Relaxed structures: Pnma BeAl2O4(101) on F-43m GaP(100)

1 cell of BeAl2O4(101) on 4 of GaP(100), with [010] along [001]; the film is strained by +4.9% and −0.5% in the plane and −0.9% along its normal. The learned potential PET-MAD placed the film on the substrate, for up to three pairs of terminations. DFT then relaxed up to 6 Å on each side of the interface, with the rest of the substrate held and the rest of the film rigid, and the same atoms of each slab alone.

The interface (40 Al, 20 Be, 28 Ga, 80 O and 28 P atoms), relaxed in r2SCAN+rVV10:
196
Lattice="3.8427 3.8427 0 -7.6854 7.6854 0 0 0 51.2" pbc="T T F"
Ga 1.922 1.923 6.558
Ga -1.921 5.766 6.558
P -1.916 3.591 6.689
P 1.925 4.096 6.688
P -5.759 7.434 6.689
P -1.918 7.939 6.688
Ga -3.838 3.842 8.135
Ga 0.003 3.841 8.136
Ga -7.681 7.685 8.135
Ga -3.84 7.684 8.136
P 0.007 1.92 9.52
P -3.836 5.762 9.52
P -0.002 5.763 9.519
P -3.845 9.605 9.519
Ga -1.92 1.922 10.867
Ga -5.763 5.765 10.867
Ga -1.917 5.763 10.875
Ga -5.759 9.606 10.875
P -1.921 3.843 12.228
P 1.921 3.843 12.228
P -5.764 7.685 12.228
P -1.921 7.685 12.228
Ga 0 0 13.587
Ga -3.843 3.843 13.587
Ga 0 3.843 13.587
Ga -3.843 7.685 13.587
P 0 1.921 14.945
P -3.843 5.764 14.945
P 0 5.764 14.945
P -3.843 9.607 14.945
Ga -1.921 1.921 16.304
Ga 1.921 1.921 16.304
Ga -5.764 5.764 16.304
Ga -1.921 5.764 16.304
P -1.921 3.843 17.663
P 1.921 3.843 17.663
P -5.764 7.685 17.663
P -1.921 7.685 17.663
Ga 0.022 3.833 19.026
Ga -3.853 3.859 19.005
Ga -3.837 7.698 18.993
Ga 3.825 3.845 19.062
P -3.889 5.798 20.327
P 0.011 5.779 20.339
P -0.001 1.938 20.445
P -3.838 9.565 20.41
Ga -1.951 5.815 21.614
Ga -1.973 2.022 21.777
Ga -5.743 9.483 21.796
Ga -1.912 9.578 21.777
P 2.09 3.819 22.963
P -1.583 7.635 23.018
P -2.119 4.088 23.209
P -5.892 7.58 23.402
Ga -3.666 7.453 23.781
Ga 0.027 3.801 23.999
Be 2.65 4.812 24.806
O -0.848 2.523 25.213
O 1.046 4.834 25.342
Be -1.968 5.697 25.479
O -3.149 6.842 25.558
O -1.571 9.204 25.68
Al 1.051 6.613 25.923
Al -6.65 6.75 25.941
O 3.458 4.101 26.079
O 1.604 2.196 26.444
O -2.578 4.551 26.447
O -0.797 6.429 26.354
Al -4.096 5.91 26.829
Al -2.138 7.871 26.78
Al -0.13 2.025 26.866
Al 1.708 3.947 26.908
O -3.48 9.316 27.225
O -5.485 7.297 27.262
O 1.878 5.799 27.401
O -0.032 3.815 27.661
Al -1.364 5.149 27.947
Al -5.232 9.069 27.895
O -2.81 6.605 28.019
O -1.131 8.755 28.149
Be -2.344 9.97 28.244
O 0.498 1.469 28.576
O 2.311 3.296 28.587
Be 1.321 6.331 28.759
Be 0.713 3.058 28.966
O -2.335 4.088 29.15
O -0.286 6.131 29.13
Be -3.306 7.106 29.447
O -4.525 8.33 29.52
O -2.83 10.466 29.632
Al 3.388 4.25 29.768
Al -0.443 8.079 29.767
O 2.036 5.603 30.07
O 0.21 3.586 30.35
O -4.013 6.001 30.459
O -2.203 7.805 30.461
Al -1.61 3.484 30.828
Al 0.309 5.406 30.828
Al -5.453 7.326 30.828
Al -3.532 9.248 30.827
O 0.793 0.966 31.195
O 2.827 3.006 31.194
O 0.413 7.225 31.306
O -1.414 5.209 31.586
Al 1.066 2.731 31.88
Al -2.768 6.564 31.901
O -4.222 8.019 32.024
O -2.528 10.168 32.125
Be -3.75 11.383 32.188
O -0.894 2.881 32.501
O 0.917 4.686 32.501
Be -0.103 7.742 32.692
Be -0.669 4.461 32.921
O -3.721 5.481 33.111
O -1.689 7.52 33.112
Be -4.707 8.507 33.425
O 1.757 2.036 33.486
O 3.45 4.186 33.588
Al 1.994 5.644 33.712
Al -1.836 9.474 33.732
O 0.641 6.997 34.027
O -1.184 4.98 34.307
O -5.408 7.395 34.416
O -3.597 9.2 34.418
Al 0.838 1.035 34.785
Al 2.759 2.957 34.784
Al -3.004 4.878 34.785
Al -1.085 6.801 34.785
O -0.601 2.36 35.152
O 1.433 4.4 35.151
O -0.981 8.619 35.263
O -2.808 6.603 35.543
Al -0.329 4.125 35.837
Al -4.162 7.958 35.858
O -5.616 9.414 35.981
O 3.763 3.877 36.083
Be 2.541 5.092 36.145
O -2.288 4.275 36.458
O -0.477 6.08 36.458
Be -1.497 9.137 36.649
Be -2.063 5.855 36.878
O -5.115 6.875 37.068
O -3.083 8.915 37.069
Be 1.585 2.216 37.382
O 0.362 3.43 37.443
O 2.055 5.58 37.545
Al 0.6 7.038 37.669
Al -3.231 10.868 37.689
O -0.753 8.391 37.984
O -2.579 6.375 38.264
O 0.883 1.104 38.373
O 2.694 2.909 38.375
Al -0.557 2.43 38.742
Al 1.365 4.351 38.741
Al -4.399 6.273 38.742
Al -2.479 8.195 38.742
O -1.995 3.755 39.109
O 0.038 5.794 39.108
O -2.376 10.014 39.221
O -4.202 7.997 39.5
Al -1.726 5.522 39.816
Al -5.55 9.344 39.815
O 0.661 3.135 39.917
O 2.367 5.269 40.032
Be 1.141 6.497 40.125
O -3.673 5.677 40.433
O -1.883 7.468 40.433
Be -2.879 10.517 40.621
Be -3.495 7.288 40.799
O -6.5 8.273 41.013
O -4.478 10.294 41.014
Be 0.128 3.668 41.257
O -1.044 4.842 41.458
O 0.631 7.008 41.547
Al 3.118 4.52 41.631
Al -0.792 8.429 41.603
O -2.122 9.76 41.92
O -4.056 7.851 42.14
O -0.502 2.456 42.251
O 1.34 4.297 42.251
Al -1.909 3.794 42.825
Al 0.004 5.707 42.823
Al -5.855 7.63 42.758
Al -3.836 9.649 42.755
O -3.771 11.408 43.135
O -3.374 5.215 43.209
O -1.416 7.176 43.205
Al 0.737 3.058 43.416
Al -3.258 7.056 43.6
O -5.693 9.487 43.683
O -0.5 4.297 43.928
Be -0.174 7.816 43.949
O 0.916 6.723 44.016
O -5.008 7.093 44.331
O -3.297 8.805 44.33
Be -4.759 8.555 44.657

The strained slab of Pnma BeAl2O4(101) alone (40 Al, 20 Be and 80 O atoms), relaxed in r2SCAN+rVV10:
140
Lattice="3.8427 3.8427 0 -7.6854 7.6854 0 0 0 33.6" pbc="T T F"
Be 2.597 5.056 6.92
O -0.998 2.673 7.253
O 1.138 4.809 7.253
Be -1.986 5.798 7.634
O -3.077 6.888 7.569
O -1.662 9.316 7.654
O 3.531 4.123 7.904
Al 1.096 6.558 7.981
Al -2.9 10.553 8.163
O 1.605 2.206 8.445
O -2.624 4.558 8.383
O -0.747 6.438 8.381
Al -0.154 2.139 8.822
Al 1.671 3.964 8.822
Al -4.098 5.98 8.76
Al -2.168 7.909 8.759
O -5.505 7.315 9.33
O -3.505 9.315 9.329
O 1.889 5.764 9.447
O -0.041 3.852 9.662
Al -1.373 5.182 9.977
O -2.799 6.609 10.039
Al -5.285 9.095 9.951
O -1.119 8.773 10.124
Be -2.292 9.945 10.324
O 0.491 1.498 10.569
O 2.313 3.32 10.568
Be 1.325 6.327 10.783
Be 0.714 3.096 10.963
O -2.336 4.094 11.152
O -0.285 6.145 11.151
Be -3.305 7.115 11.459
O -4.536 8.346 11.55
O -2.827 10.478 11.662
Al 3.382 4.271 11.77
Al -0.439 8.091 11.77
O 2.036 5.616 12.085
O 0.21 3.6 12.365
O -4.013 6.015 12.475
O -2.203 7.819 12.477
Al -1.61 3.498 12.844
Al 0.31 5.42 12.844
Al -5.453 7.34 12.843
Al -3.532 9.262 12.842
O 0.793 0.98 13.21
O 2.827 3.02 13.209
O 0.413 7.239 13.322
O -1.414 5.223 13.601
Al 1.066 2.745 13.896
Al -2.768 6.578 13.916
O -4.222 8.033 14.039
O -2.528 10.182 14.141
Be -3.75 11.397 14.203
O -0.894 2.895 14.517
O 0.917 4.699 14.517
Be -0.103 7.756 14.708
Be -0.669 4.475 14.936
O -3.721 5.495 15.127
O -1.689 7.534 15.127
Be -4.706 8.521 15.441
O 1.757 2.05 15.501
O 3.45 4.2 15.604
Al 1.994 5.658 15.728
Al -1.836 9.488 15.748
O 0.642 7.011 16.043
O -1.184 4.994 16.322
O -5.408 7.409 16.432
O -3.597 9.213 16.434
Al 0.838 1.049 16.8
Al 2.759 2.971 16.8
Al -3.004 4.892 16.801
Al -1.085 6.814 16.801
O -0.601 2.374 17.167
O 1.433 4.414 17.166
O -0.981 8.633 17.279
O -2.808 6.617 17.558
Al -0.328 4.139 17.853
Al -4.162 7.972 17.874
O -5.616 9.427 17.997
O 3.763 3.89 18.098
Be 2.541 5.106 18.16
O -2.288 4.289 18.474
O -0.477 6.094 18.474
Be -1.497 9.15 18.665
Be -2.063 5.869 18.893
O -5.115 6.889 19.084
O -3.083 8.928 19.084
Be 1.585 2.229 19.398
O 0.363 3.444 19.458
O 2.055 5.594 19.561
Al 0.6 7.052 19.685
Al -3.231 10.882 19.705
O -0.753 8.405 20
O -2.579 6.388 20.279
O 0.883 1.118 20.389
O 2.694 2.922 20.391
Al -0.556 2.443 20.757
Al 1.365 4.365 20.757
Al -4.398 6.286 20.758
Al -2.479 8.209 20.758
O -1.995 3.768 21.125
O 0.038 5.808 21.123
O -2.375 10.027 21.236
O -4.202 8.011 21.515
Al -1.725 5.536 21.832
Al -5.55 9.357 21.83
O 0.661 3.148 21.933
O 2.367 5.283 22.048
Be 1.141 6.511 22.14
O -3.672 5.691 22.449
O -1.883 7.481 22.449
Be -2.879 10.531 22.637
Be -3.495 7.302 22.815
O -6.5 8.286 23.029
O -4.478 10.308 23.029
Be 0.128 3.682 23.273
O -1.044 4.855 23.473
Al 3.118 4.534 23.647
O 0.631 7.022 23.562
Al -0.792 8.442 23.619
O -2.122 9.774 23.936
O -4.056 7.865 24.155
O -0.502 2.47 24.267
O 1.34 4.311 24.266
Al -1.909 3.808 24.841
Al 0.004 5.721 24.839
Al -5.854 7.644 24.774
Al -3.836 9.663 24.771
O -3.374 5.228 25.224
O -1.416 7.19 25.221
O -3.771 11.421 25.15
Al 0.737 3.072 25.431
Al -3.258 7.07 25.615
O -5.693 9.501 25.698
O -0.5 4.311 25.944
O 0.916 6.737 26.032
Be -0.174 7.83 25.964
O -5.008 7.107 26.347
O -3.297 8.819 26.345
Be -4.759 8.568 26.673

The interface (40 Al, 20 Be, 28 Ga, 80 O and 28 P atoms), relaxed in r2SCAN+rVV10:
196
Lattice="3.8427 3.8427 0 -7.6854 7.6854 0 0 0 53.76" pbc="T T F"
P -1.919 3.831 6.889
P -5.761 7.674 6.889
Ga -3.376 3.841 8.582
Ga -0.467 3.842 8.587
Ga -7.219 7.684 8.582
Ga -4.31 7.685 8.587
P 0.002 1.92 9.864
P -3.841 5.763 9.864
P 0 5.765 9.864
P -3.843 9.608 9.864
Ga 1.923 1.947 11.245
Ga 1.922 5.737 11.243
Ga -1.92 5.79 11.245
Ga -1.92 9.58 11.243
P -1.922 3.842 12.587
P 1.921 3.842 12.614
P -5.765 7.684 12.587
P -1.922 7.685 12.614
Ga 0 0 13.953
Ga -3.843 3.843 13.953
Ga 0 3.843 13.953
Ga -3.843 7.685 13.953
P 0 1.921 15.312
P -3.843 5.764 15.312
P 0 5.764 15.312
P -3.843 9.607 15.312
Ga -1.921 1.921 16.67
Ga 1.921 1.921 16.67
Ga -5.764 5.764 16.67
Ga -1.921 5.764 16.67
P -1.921 3.843 18.029
P 1.921 3.843 18.029
P -5.764 7.685 18.029
P -1.921 7.685 18.029
Ga 0 0 19.387
Ga -3.843 3.843 19.387
Ga 0 3.843 19.387
Ga -3.843 7.685 19.387
P 0.075 1.917 20.745
P -3.918 5.768 20.737
P 0.001 5.757 20.742
P -3.852 9.601 20.76
Ga -1.857 1.92 22.044
Ga -1.987 5.707 22.033
Ga -5.708 9.626 22.189
Ga -1.983 9.57 22.16
P -1.935 3.818 23.38
P 1.983 3.913 23.51
P -1.9 7.589 23.49
P -5.757 7.655 23.591
Ga -3.795 6.909 24.631
Ga -0.027 4.268 24.732
Ga 0.031 0.718 24.799
Ga 0.063 6.976 24.793
P -0.367 2.454 26.198
P -4.07 5.083 26.175
Be -1.061 5.222 27.031
O -2.732 5.133 27.177
O -0.949 6.683 27.512
Be -5.621 5.889 27.69
O -6.765 6.986 27.72
O -5.266 9.299 27.847
Al 1.004 2.819 28.114
O -0.378 4.367 28.26
Al -2.655 6.82 28.279
O -2.169 2.355 28.666
O -4.452 6.577 28.658
O -2.473 8.571 28.651
Al -3.966 9.937 28.932
Al -5.85 7.98 28.958
Al -0.068 6.078 29.067
Al -1.969 4.042 29.203
O 2.217 3.56 29.394
O 0.431 1.708 29.463
O -1.925 5.87 29.637
O -3.77 3.965 29.861
Al -1.337 1.439 30.087
Al -5.132 5.312 30.173
O -6.549 6.735 30.232
O -4.869 8.905 30.339
Be 1.602 2.391 30.441
O -1.434 3.403 30.828
O 0.567 5.442 30.779
Be -2.456 6.441 31
Be -3.039 3.17 31.192
O -2.242 8.041 31.349
O -4.048 6.253 31.366
Be -7.063 7.224 31.65
O -0.611 0.752 31.725
O 1.1 2.901 31.838
Al -0.356 4.367 31.99
Al -4.209 8.216 31.965
O -1.722 5.723 32.283
O -3.548 3.706 32.563
O -5.961 7.925 32.674
O -3.928 9.964 32.673
Al 0.396 1.683 33.04
Al 2.317 3.604 33.041
Al -3.448 5.526 33.041
Al -1.525 7.447 33.041
O -0.931 3.126 33.407
O 0.879 4.929 33.408
O -3.345 7.345 33.52
O -5.171 5.329 33.799
Al -2.692 2.851 34.093
Al -6.525 6.684 34.114
O -0.294 0.454 34.237
O 1.4 2.602 34.339
Be 0.177 3.818 34.401
O -2.841 4.806 34.714
O -0.808 6.844 34.714
Be -3.861 7.862 34.906
Be -4.426 4.581 35.134
O -5.446 7.64 35.325
O -3.636 9.444 35.325
Be -0.779 0.942 35.639
O -2.001 2.156 35.699
O -0.308 4.306 35.802
Al -1.764 5.764 35.925
Al -5.594 9.594 35.946
O -3.116 7.117 36.24
O -4.942 5.1 36.52
O 0.33 1.634 36.631
O 2.363 3.673 36.63
Al -0.999 3.077 36.998
Al 0.923 4.998 36.998
Al -4.843 6.921 36.999
Al -2.919 8.841 36.999
O -2.325 4.52 37.364
O -0.516 6.323 37.365
O -4.739 8.739 37.477
O -6.566 6.723 37.756
Al -0.234 0.393 38.072
Al -4.086 4.245 38.051
O -1.688 1.848 38.194
O 0.006 3.997 38.296
Be -1.217 5.212 38.358
O -4.235 6.2 38.672
O -2.203 8.238 38.672
Be -5.255 9.257 38.863
Be -5.821 5.975 39.091
O 0.845 1.349 39.282
O 2.655 3.153 39.282
Be -2.173 2.336 39.596
O -3.395 3.55 39.656
O -1.703 5.7 39.759
Al 0.697 3.303 39.903
Al -3.158 7.158 39.882
O -4.51 8.511 40.197
O -6.336 6.495 40.477
O -1.064 3.029 40.589
O 0.968 5.067 40.587
Al -2.393 4.471 40.955
Al -0.471 6.392 40.955
Al -6.237 8.315 40.956
Al -4.313 10.235 40.956
O -3.719 5.914 41.321
O -1.91 7.717 41.322
O 1.552 2.448 41.434
O -0.275 0.432 41.713
Al -1.622 1.778 42.028
Al -5.483 5.642 42.029
O -3.097 3.255 42.131
O -1.39 5.389 42.246
Be -2.617 6.617 42.338
O -5.641 7.588 42.647
O -3.587 9.64 42.647
Be 1.049 2.951 42.835
Be -7.253 7.408 43.013
O -0.55 2.729 43.227
O 1.27 4.55 43.227
Be -3.63 3.788 43.47
O -4.802 4.962 43.671
Al -0.64 4.64 43.845
O -3.126 7.128 43.76
Al -4.55 8.549 43.816
O 1.806 2.195 44.134
O -0.128 0.285 44.353
O -2.418 4.417 44.464
O -0.417 6.419 44.465
Al 0.092 2.084 44.969
Al 1.916 3.907 44.972
Al -3.754 5.827 45.037
Al -1.824 7.757 45.039
O 0.157 3.842 45.348
O -5.174 7.296 45.419
O -3.289 9.177 45.422
Al -3.02 3.178 45.629
Al -7.016 7.176 45.813
O -1.766 1.922 45.896
O -4.257 4.417 46.141
O -2.842 6.843 46.23
Be -3.931 7.936 46.162
O 0.63 1.239 46.543
O 2.762 3.371 46.544
Be -0.831 0.989 46.871
